Relaxed crystal structures

Ba2AlRuO6 (P-3m1), relaxed in r2SCAN:
{"group": "P-3m1", "cell": {"a": 5.687, "c": 9.371}, "sites": [["Ba", "1a", 0, 0, 0], ["Ba", "1b", 0, 0, 0.5], ["Ba", "2d", "1/3", "2/3", 0.7458], ["Ru", "2d", "1/3", "2/3", 0.1216], ["Al", "2d", "1/3", "2/3", 0.4056], ["O", "3e", 0.5, 0, 0], ["O", "3f", 0.5, 0, 0.5], ["O", "6i", 0.1841, 0.8159, 0.2508]]}

Ba2BeIrO6 (P-3m1), relaxed in r2SCAN:
{"group": "P-3m1", "cell": {"a": 5.57, "c": 10.128}, "sites": [["Ba", "1a", 0, 0, 0], ["Ba", "1b", 0, 0, 0.5], ["Ba", "2d", "1/3", "2/3", 0.7601], ["Ir", "2d", "1/3", "2/3", 0.1221], ["Be", "2d", "1/3", "2/3", 0.4756], ["O", "3e", 0.5, 0, 0], ["O", "3f", 0.5, 0, 0.5], ["O", "6i", 0.1726, 0.8274, 0.2213]]}

Ba2AlRuO6 (R-3m), relaxed in r2SCAN:
{"group": "R-3m", "cell": {"a": 5.598, "c": 27.544}, "sites": [["Ba", "3a", 0, 0, 0], ["Ba", "3b", 0, 0, 0.5], ["Ba", "6c", 0, 0, 0.2489], ["Ru", "6c", 0, 0, 0.3771], ["Al", "6c", 0, 0, 0.1325], ["O", "9e", 0.5, 0, 0], ["O", "9d", 0.5, 0, 0.5], ["O", "18h", 0.1678, 0.8322, 0.0827]]}

Ba2TaMoO6 (Pmma), relaxed in r2SCAN:
{"group": "Pmma", "cell": {"a": 5.789, "b": 4.094, "c": 11.607}, "sites": [["Ba", "2f", 0.25, 0.5, 0.8877], ["Ba", "2f", 0.25, 0.5, 0.3666], ["Mo", "2e", 0.25, 0, 0.1256], ["Ta", "2e", 0.25, 0, 0.6269], ["O", "2a", 0, 0, 0], ["O", "2c", 0, 0, 0.5], ["O", "4i", 0.5083, 0, 0.2584], ["O", "2f", 0.25, 0.5, 0.1287], ["O", "2f", 0.25, 0.5, 0.6193]]}

Ba2TaMoO6 (P4/mmm), relaxed in r2SCAN:
{"group": "P4/mmm", "cell": {"a": 4.084, "c": 16.384}, "sites": [["Ba", "1c", 0.5, 0.5, 0], ["Ba", "1d", 0.5, 0.5, 0.5], ["Ba", "2h", 0.5, 0.5, 0.2386], ["Mo", "2g", 0, 0, 0.1241], ["Ta", "2g", 0, 0, 0.3729], ["O", "1a", 0, 0, 0], ["O", "1b", 0, 0, 0.5], ["O", "2g", 0, 0, 0.2559], ["O", "4i", 0, 0.5, 0.1267], ["O", "4i", 0, 0.5, 0.3776]]}

Ba2HfReO6 (Pmma), relaxed in r2SCAN:
{"group": "Pmma", "cell": {"a": 5.801, "b": 4.146, "c": 11.585}, "sites": [["Ba", "2f", 0.25, 0.5, 0.8786], ["Ba", "2f", 0.25, 0.5, 0.369], ["Re", "2e", 0.25, 0, 0.1201], ["Hf", "2e", 0.25, 0, 0.6275], ["O", "2a", 0, 0, 0], ["O", "2c", 0, 0, 0.5], ["O", "4i", 0.4942, 0, 0.2447], ["O", "2f", 0.25, 0.5, 0.1246], ["O", "2f", 0.25, 0.5, 0.629]]}
